Relaxed structures from a DFT study of these cases:
- pseudomorphic Al on Pt(110)
- Al (Fm-3m)

They can include metastable forms and reference structures, such as a clean host or a free molecule. Learned potentials proposed many of the starting structures, and made any amorphous part.

Whole layers (AlPt11, net moment 2.1 μB), relaxed in r2SCAN+rVV10 with the first 3 atoms held:
12
Lattice="2.7759 0 0 0 3.9257 0 0 0 35.9" pbc="T T F"
Pt 0 0 2
Pt 1.388 1.963 3.388
Pt 0 0 4.776
Pt 1.388 1.963 6.18
Pt 0 0 7.556
Pt 1.388 1.963 8.947
Pt 0 0 10.346
Pt 1.388 1.963 11.73
Pt 0 0 13.165
Pt 1.388 1.963 14.54
Pt 0.001 0 16.241
Al 1.39 1.962 16.997

Whole layers (AlPt11), relaxed in PBEsol with the first 3 atoms held:
12
Lattice="2.7707 0 0 0 3.9184 0 0 0 35.8332" pbc="T T F"
Pt 0 0 1.996
Pt 1.385 1.959 3.382
Pt 0 0 4.767
Pt 1.385 1.959 6.16
Pt 0 0 7.537
Pt 1.386 1.959 8.921
Pt 0 0 10.315
Pt 1.386 1.959 11.695
Pt 0 0 13.125
Pt 1.386 1.959 14.492
Pt 0.001 0 16.172
Al 1.386 1.959 16.958

Whole layers (AlPt11), relaxed in rev-vdW-DF2 with the first 3 atoms held:
12
Lattice="2.7964 0 0 0 3.9547 0 0 0 36.1653" pbc="T T F"
Pt 0 0 2.015
Pt 1.398 1.977 3.413
Pt 0 0 4.811
Pt 1.398 1.977 6.219
Pt 0 0 7.608
Pt 1.398 1.977 9.005
Pt 0 0 10.412
Pt 1.398 1.977 11.804
Pt 0 0 13.25
Pt 1.398 1.977 14.631
Pt 0.001 0 16.346
Al 1.399 1.977 17.107

Whole layers (AlPt11), relaxed in RPBE with the first 3 atoms held:
12
Lattice="2.8235 0 0 0 3.993 0 0 0 36.5153" pbc="T T F"
Pt 0 0 2.034
Pt 1.412 1.997 3.446
Pt 0 0 4.858
Pt 1.412 1.997 6.282
Pt 0 0 7.682
Pt 1.413 1.997 9.094
Pt 0.001 0 10.516
Pt 1.413 1.997 11.922
Pt 0.001 0 13.383
Pt 1.413 1.997 14.781
Pt 0.002 0 16.538
Al 1.414 1.997 17.273

Whole layers (Al2Pt11), relaxed in PBEsol with the first 3 atoms held:
13
Lattice="2.7707 0 0 0 3.9184 0 0 0 35.8332" pbc="T T F"
Pt 0 0 1.996
Pt 1.385 1.959 3.382
Pt 0 0 4.767
Pt 1.385 1.959 6.161
Pt 0 0 7.536
Pt 1.385 1.959 8.925
Pt 2.77 0 10.313
Pt 1.385 1.959 11.698
Pt 2.77 0 13.116
Pt 1.385 1.959 14.49
Pt 2.77 0 16.076
Al 1.385 1.959 17.038
Al 2.769 0 18.691

Whole layers (Al2Pt11), relaxed in rev-vdW-DF2 with the first 3 atoms held:
13
Lattice="2.7964 0 0 0 3.9547 0 0 0 36.1653" pbc="T T F"
Pt 0 0 2.015
Pt 1.398 1.977 3.413
Pt 0 0 4.811
Pt 1.399 1.977 6.22
Pt 0.001 0 7.607
Pt 1.399 1.977 9.009
Pt 0.001 0 10.411
Pt 1.399 1.977 11.808
Pt 0.001 0 13.243
Pt 1.399 1.977 14.628
Pt 0 0 16.251
Al 1.398 1.977 17.177
Al 2.795 0 18.88

Whole layers (Al2Pt11), relaxed in RPBE with the first 3 atoms held:
13
Lattice="2.8235 0 0 0 3.993 0 0 0 36.5153" pbc="T T F"
Pt 0 0 2.034
Pt 1.412 1.997 3.446
Pt 0 0 4.858
Pt 1.412 1.997 6.282
Pt 0 0 7.68
Pt 1.412 1.997 9.098
Pt 0.001 0 10.512
Pt 1.412 1.997 11.924
Pt 0.001 0 13.372
Pt 1.413 1.997 14.774
Pt 0.001 0 16.413
Al 1.412 1.997 17.351
Al 2.82 0 19.048

Whole layers (Al2Pt11, net moment 2 μB), relaxed in r2SCAN+rVV10 with the first 3 atoms held:
13
Lattice="2.7759 0 0 0 3.9257 0 0 0 35.9" pbc="T T F"
Pt 0 0 2
Pt 1.388 1.963 3.388
Pt 0 0 4.776
Pt 1.39 1.962 6.177
Pt 0.004 3.925 7.553
Pt 1.393 1.962 8.946
Pt 0.007 3.924 10.338
Pt 1.396 1.961 11.727
Pt 0.009 3.923 13.15
Pt 1.397 1.96 14.529
Pt 0.009 3.923 16.123
Al 1.397 1.96 17.077
Al 0.009 3.923 18.722

Whole layers (Al3Pt11, net moment 1.8 μB), relaxed in r2SCAN+rVV10 with the first 3 atoms held:
14
Lattice="2.7759 0 0 0 3.9257 0 0 0 35.9" pbc="T T F"
Pt 0 0 2
Pt 1.388 1.963 3.388
Pt 0 0 4.776
Pt 1.388 1.963 6.179
Pt 0 0 7.554
Pt 1.388 1.963 8.948
Pt 2.775 0 10.34
Pt 1.388 1.963 11.73
Pt 2.775 0 13.151
Pt 1.388 1.963 14.53
Pt 2.775 0 16.146
Al 1.387 1.963 17.056
Al 2.775 0 18.66
Al 1.387 1.963 19.941

Whole layers (Al3Pt11), relaxed in PBEsol with the first 3 atoms held:
14
Lattice="2.7707 0 0 0 3.9184 0 0 0 35.8332" pbc="T T F"
Pt 0 0 1.996
Pt 1.385 1.959 3.382
Pt 0 0 4.767
Pt 1.385 1.959 6.161
Pt 0 0 7.536
Pt 1.386 1.959 8.925
Pt 0 0 10.313
Pt 1.386 1.959 11.699
Pt 0.001 0 13.115
Pt 1.386 1.959 14.488
Pt 0.001 0 16.096
Al 1.386 1.959 17.018
Al 0.001 0 18.623
Al 1.386 1.959 19.917

Whole layers (Al3Pt11), relaxed in rev-vdW-DF2 with the first 3 atoms held:
14
Lattice="2.7964 0 0 0 3.9547 0 0 0 36.1653" pbc="T T F"
Pt 0 0 2.015
Pt 1.398 1.977 3.413
Pt 0 0 4.811
Pt 1.398 1.977 6.221
Pt 2.796 0 7.607
Pt 1.397 1.977 9.01
Pt 2.795 0 10.411
Pt 1.397 1.977 11.81
Pt 2.795 0 13.241
Pt 1.397 1.977 14.626
Pt 2.795 0 16.263
Al 1.397 1.977 17.162
Al 2.794 0 18.796
Al 1.395 1.977 20.087

Whole layers (Al3Pt11), relaxed in RPBE with the first 3 atoms held:
14
Lattice="2.8235 0 0 0 3.993 0 0 0 36.5153" pbc="T T F"
Pt 0 0 2.034
Pt 1.412 1.997 3.446
Pt 0 0 4.858
Pt 1.412 1.997 6.282
Pt 2.823 0 7.681
Pt 1.411 1.997 9.098
Pt 2.823 0 10.512
Pt 1.411 1.997 11.925
Pt 2.823 0 13.37
Pt 1.411 1.997 14.772
Pt 2.823 0 16.427
Al 1.411 1.997 17.333
Al 2.823 0 18.975
Al 1.411 1.997 20.262

Whole layers (Al3Pt11, net moment 1.9 μB), relaxed in r2SCAN+rVV10 with the first 3 atoms held:
14
Lattice="2.7759 0 0 0 3.9257 0 0 0 35.9" pbc="T T F"
Pt 0 0 2
Pt 1.388 1.963 3.388
Pt 0 0 4.776
Pt 1.388 1.963 6.178
Pt 0 3.925 7.559
Pt 1.388 1.962 8.951
Pt 0 3.925 10.35
Pt 1.388 1.962 11.739
Pt 0 3.924 13.169
Pt 1.388 1.961 14.538
Pt 0 3.924 16.289
Al 1.388 1.961 16.977
Al 1.388 3.924 18.649
Al 1.388 1.961 20.385

Whole layers (Al3Pt11, net moment 1.1 μB), relaxed in r2SCAN+rVV10 with the first 3 atoms held:
14
Lattice="2.7759 0 0 0 3.9257 0 0 0 35.9" pbc="T T F"
Pt 0 0 2
Pt 1.388 1.963 3.388
Pt 0 0 4.776
Pt 1.388 1.963 6.175
Pt 0 0 7.547
Pt 1.388 1.963 8.945
Pt 0 0.001 10.324
Pt 1.388 1.964 11.715
Pt 0 0.001 13.112
Pt 1.388 1.964 14.512
Pt 0 0.001 15.947
Al 0 1.964 17.253
Al 1.388 0.001 18.232
Al 1.388 1.964 19.937

Whole layers (Al3Pt11), relaxed in r2SCAN+rVV10 with the first 3 atoms held:
14
Lattice="2.7759 0 0 0 3.9257 0 0 0 35.9" pbc="T T F"
Pt 0 0 2
Pt 1.388 1.963 3.388
Pt 0 0 4.776
Pt 1.388 1.963 6.175
Pt 0 0.001 7.547
Pt 1.388 1.964 8.946
Pt 0 0.002 10.322
Pt 1.388 1.965 11.719
Pt 0 0.003 13.111
Pt 1.388 1.966 14.521
Pt 0 0.003 15.931
Al 0 1.966 17.148
Al 0 0.003 18.77
Al 1.388 1.966 19.894

Whole layers (Al3Pt11, net moment 1.7 μB), relaxed in r2SCAN+rVV10 with the first 3 atoms held:
14
Lattice="2.7759 0 0 0 3.9257 0 0 0 35.9" pbc="T T F"
Pt 0 0 2
Pt 1.388 1.963 3.388
Pt 0 0 4.776
Pt 1.389 1.963 6.177
Pt 2.775 0 7.554
Pt 1.385 1.963 8.947
Pt 2.771 0.001 10.338
Pt 1.385 1.964 11.729
Pt 0 0.001 13.149
Pt 1.389 1.964 14.528
Pt 0.002 0.001 16.144
Al 1.389 1.964 17.055
Al 0.002 0.001 18.657
Al 1.389 1.964 19.937

Whole layers (AlPt11), relaxed in PBEsol with the first 3 atoms held:
12
Lattice="2.7707 0 0 0 3.9184 0 0 0 35.8332" pbc="T T F"
Pt 0 0 1.996
Pt 1.385 1.959 3.382
Pt 0 0 4.767
Pt 1.385 1.957 6.161
Pt 0 3.913 7.534
Pt 1.385 1.949 8.932
Pt 0 3.905 10.304
Pt 1.386 1.958 11.699
Pt 0 0.038 13.104
Pt 1.386 2.019 14.439
Al 0 3.451 16.009
Pt 1.386 1.352 17.036

Whole layers (AlPt11), relaxed in rev-vdW-DF2 with the first 3 atoms held:
12
Lattice="2.7964 0 0 0 3.9547 0 0 0 36.1653" pbc="T T F"
Pt 0 0 2.015
Pt 1.398 1.977 3.413
Pt 0 0 4.811
Pt 1.398 1.976 6.22
Pt 0 3.952 7.604
Pt 1.398 1.972 9.015
Pt 0 3.947 10.401
Pt 1.398 1.984 11.809
Pt 0 0.052 13.229
Pt 1.398 2.057 14.582
Al 0 3.363 16.234
Pt 1.398 1.256 17.199

Whole layers (AlPt11), relaxed in RPBE with the first 3 atoms held:
12
Lattice="2.8235 0 0 0 3.993 0 0 0 36.5153" pbc="T T F"
Pt 0 0 2.034
Pt 1.412 1.997 3.446
Pt 0 0 4.858
Pt 1.412 1.996 6.282
Pt 2.823 3.991 7.677
Pt 1.411 1.992 9.104
Pt 2.823 3.986 10.502
Pt 1.411 2.004 11.925
Pt 2.822 0.057 13.357
Pt 1.411 2.084 14.726
Al 2.822 3.436 16.36
Pt 1.411 1.294 17.364

Whole layers (AlPt11, net moment 1.3 μB), relaxed in r2SCAN+rVV10 with the first 3 atoms held:
12
Lattice="2.7759 0 0 0 3.9257 0 0 0 35.9" pbc="T T F"
Pt 0 0 2
Pt 1.388 1.963 3.388
Pt 0 0 4.776
Pt 1.388 1.96 6.176
Pt 0 3.919 7.55
Pt 1.388 1.952 8.952
Pt 0 3.912 10.327
Pt 1.388 1.965 11.727
Pt 0 0.052 13.136
Pt 1.388 2.043 14.48
Al 0 3.299 16.155
Pt 1.388 1.226 17.083
